Relaxed structures: P42/nmc Zn3P2(101) on F-43m InP(111)A

1 cell of Zn3P2(101) on 8 of InP(111)A, with [010] along [10-1]; the film is strained by +4.1% and +4.1% in the plane and −2.2% along its normal. The learned potential PET-MAD placed the film on the substrate, for up to three pairs of terminations. DFT then relaxed up to 6 Å on each side of the interface, with the rest of the substrate held and the rest of the film rigid, and the same atoms of each slab alone.

The interface (In56P120Zn96), relaxed in r2SCAN+rVV10:
272
Lattice="8.3241 0 0 0 14.4177 0 0 0 60.48" pbc="T T F"
P 4.209 2.432 6.563
P 8.28 2.431 6.56
P 6.242 5.951 6.559
P 0.047 9.64 6.563
P 4.118 9.639 6.56
P 2.08 13.16 6.559
In 6.245 3.604 7.635
In 2.083 10.813 7.635
In 0.385 0.223 7.661
In 3.786 0.215 7.653
In 2.081 3.165 7.659
In 4.547 7.432 7.661
In 7.949 7.424 7.653
In 6.243 10.374 7.659
P 2.083 3.626 10.17
P 6.245 3.603 10.197
P 0.02 7.197 10.169
P 4.144 7.197 10.171
P 2.083 10.812 10.197
P 6.245 10.835 10.17
P 4.182 14.406 10.169
P 8.306 14.406 10.171
In 2.082 1.201 11.036
In 6.243 1.217 11.021
In 4.178 4.798 11.02
In 8.311 4.798 11.02
In 2.081 8.426 11.021
In 6.244 8.41 11.036
In 0.016 12.007 11.02
In 4.149 12.007 11.02
P 2.081 1.202 13.576
P 6.243 1.202 13.576
P 0 4.806 13.576
P 4.162 4.806 13.576
P 2.081 8.41 13.576
P 6.243 8.41 13.576
P 0 12.015 13.576
P 4.162 12.015 13.576
In 0 2.403 14.426
In 4.162 2.403 14.426
In 2.081 6.007 14.426
In 6.243 6.007 14.426
In 0 9.612 14.426
In 4.162 9.612 14.426
In 2.081 13.216 14.426
In 6.243 13.216 14.426
P 0 2.403 16.974
P 4.162 2.403 16.974
P 2.081 6.007 16.974
P 6.243 6.007 16.974
P 0 9.612 16.974
P 4.162 9.612 16.974
P 2.081 13.216 16.974
P 6.243 13.216 16.974
In 0 0 17.824
In 4.162 0 17.824
In 2.081 3.604 17.824
In 6.243 3.604 17.824
In 0 7.209 17.824
In 4.162 7.209 17.824
In 2.081 10.813 17.824
In 6.243 10.813 17.824
P 0 0 20.373
P 4.162 0 20.373
P 2.081 3.604 20.373
P 6.243 3.604 20.373
P 0 7.209 20.373
P 4.162 7.209 20.373
P 2.081 10.813 20.373
P 6.243 10.813 20.373
In 2.081 1.202 21.222
In 6.243 1.202 21.222
In 0 4.806 21.222
In 4.162 4.806 21.222
In 2.081 8.41 21.222
In 6.243 8.41 21.222
In 0 12.015 21.222
In 4.162 12.015 21.222
P 2.081 1.202 23.771
P 6.243 1.202 23.771
P 0 4.806 23.771
P 4.162 4.806 23.771
P 2.081 8.41 23.771
P 6.243 8.41 23.771
P 0 12.015 23.771
P 4.162 12.015 23.771
In 8.309 2.408 24.517
In 4.176 9.619 24.54
In 2.096 13.223 24.538
In 2.069 6.004 24.6
In 4.161 2.401 24.704
In 6.25 6.001 24.68
In 0.004 9.616 24.719
In 6.221 13.211 24.651
P 8.22 2.408 26.999
P 4.339 9.65 27.041
P 2.098 13.3 27.04
P 2.025 5.998 27.133
P 4.039 2.482 27.321
P 6.276 6.003 27.315
P 6.071 13.174 27.251
P 0.142 9.697 27.36
In 8.2 14.402 27.703
In 4.126 7.255 27.811
In 2.355 10.944 28.007
In 6.228 3.537 28.094
In 4.074 0.088 28.226
In 1.843 3.632 28.187
In 0.042 7.256 28.166
In 6.322 10.815 28.237
P 0.809 0.173 30.011
P 3.421 7.646 30.217
Zn 2.275 12.703 30.223
Zn 3.597 10.275 30.324
Zn 0.831 2.611 30.389
Zn 2.061 5.618 30.68
P 6.776 3.277 30.868
P 0.089 6.853 30.876
P 5.927 10.828 30.898
P 4.122 0.09 31.051
Zn 4.519 2.62 31.095
Zn 6.455 5.564 31.095
Zn 1.377 8.769 31.055
P 2.546 3.584 31.682
P 4.858 7.088 31.71
P 1.62 10.953 31.702
P 8.221 14.22 31.923
Zn 6.229 0.894 32.105
Zn 4.823 12.516 32.149
Zn 6.159 8.921 32.199
Zn 7.84 11.935 32.206
Zn 2.117 0.807 32.294
Zn 6.545 3.723 33.629
Zn 0.297 7.112 33.581
Zn 3.824 6.828 33.738
Zn 2.41 10.564 33.798
Zn 2.314 4.033 33.906
P 6.244 1.25 34.501
P 0.145 4.871 34.506
P 2.201 8.336 34.486
P 6.515 8.472 34.471
P 4.246 12.07 34.468
P 2.189 1.25 34.62
P 4.542 4.761 34.619
P 0.075 12.034 34.651
Zn 2.132 13.278 34.943
Zn 6.396 13.281 35.051
Zn 0.056 2.006 35.215
Zn 4.246 2.216 35.27
Zn 4.647 9.782 35.384
Zn 8.168 9.79 35.385
Zn 6.424 6.294 35.475
Zn 2.235 8.269 36.817
Zn 0.492 4.775 36.91
Zn 4.008 4.775 36.918
Zn 0.188 12.31 37.111
Zn 4.303 12.313 37.107
Zn 6.406 1.203 37.235
Zn 2.246 1.273 37.258
P 0.122 2.506 37.712
P 4.37 2.504 37.717
P 0.203 9.705 37.731
P 4.298 9.698 37.73
P 6.408 13.228 37.702
P 2.245 13.296 37.749
P 2.248 6.133 37.771
P 6.412 6.094 37.771
Zn 6.417 3.892 38.613
Zn 4.67 7.473 38.631
Zn 8.145 7.481 38.636
Zn 6.407 10.541 38.608
Zn 2.253 10.595 38.657
Zn 0.516 2.275 40.045
Zn 6.41 13.579 40.023
Zn 3.992 2.275 40.055
Zn 2.242 5.863 40.063
Zn 2.25 13.636 40.072
P 6.413 3.626 40.905
P 2.252 3.663 40.904
P 6.411 10.875 40.934
P 4.363 0.047 40.955
P 0.132 0.051 40.95
P 4.293 7.244 40.969
P 0.211 7.251 40.969
P 2.251 10.939 40.98
Zn 2.255 8.549 41.441
Zn 6.412 8.482 41.421
Zn 0.146 11.855 41.571
Zn 4.353 11.864 41.574
Zn 4.647 4.975 41.769
Zn 8.168 4.983 41.771
Zn 6.424 1.487 41.86
Zn 2.235 3.462 43.202
Zn 0.492 14.386 43.295
Zn 4.008 14.386 43.303
Zn 0.188 7.503 43.496
Zn 4.303 7.506 43.492
Zn 6.406 10.813 43.62
Zn 2.246 10.884 43.643
P 0.203 4.898 44.116
P 4.298 4.891 44.115
P 6.408 8.421 44.087
P 2.245 8.489 44.134
P 0.122 12.117 44.097
P 4.37 12.115 44.102
P 2.248 1.326 44.156
P 6.412 1.287 44.157
Zn 4.67 2.666 45.016
Zn 8.145 2.674 45.021
Zn 6.407 5.734 44.993
Zn 2.253 5.788 45.043
Zn 6.417 13.503 44.999
Zn 2.242 1.056 46.448
Zn 6.41 8.772 46.408
Zn 0.516 11.886 46.43
Zn 3.992 11.886 46.44
Zn 2.25 8.829 46.458
P 6.411 6.068 47.319
P 0.132 9.662 47.335
P 4.363 9.658 47.34
P 6.413 13.236 47.291
P 2.252 13.274 47.289
P 0.211 2.444 47.355
P 4.293 2.437 47.354
P 2.251 6.132 47.365
Zn 2.255 3.742 47.826
Zn 6.412 3.675 47.806
Zn 0.146 7.048 47.957
Zn 4.353 7.057 47.959
Zn 4.647 0.168 48.154
Zn 8.168 0.176 48.156
Zn 6.424 11.097 48.246
Zn 2.235 13.073 49.587
Zn 0.492 9.579 49.68
Zn 4.008 9.579 49.688
Zn 0.188 2.696 49.882
Zn 4.303 2.699 49.877
Zn 6.404 6.029 49.984
Zn 2.247 6.074 49.988
P 6.407 3.628 50.346
P 0.215 0.079 50.482
P 4.282 0.077 50.48
P 2.245 3.702 50.54
P 0.105 7.331 50.513
P 4.384 7.329 50.514
P 2.245 10.929 50.462
P 6.403 10.876 50.556
Zn 6.407 0.818 51.428
Zn 4.656 12.265 51.439
Zn 8.156 12.261 51.438
Zn 2.25 0.981 51.466
Zn 6.418 8.685 51.511
Zn 6.413 4.103 52.584
Zn 0.793 6.881 52.743
Zn 3.697 6.882 52.745
Zn 2.242 10.52 52.686
Zn 2.247 4.311 52.816
P 6.412 1.2 53.754
P 2.25 1.297 53.792
P 0.038 4.819 53.828
P 4.459 4.819 53.821
P 0.225 12.091 53.779
P 4.271 12.087 53.781
Zn 0.144 2.313 53.91
Zn 4.354 2.318 53.907
P 2.244 8.495 53.925
P 6.405 8.5 53.885
Zn 6.409 13.214 53.941
Zn 0.046 9.742 54.038
Zn 4.442 9.74 54.039
Zn 2.249 13.35 53.959
Zn 6.412 6.215 54.184
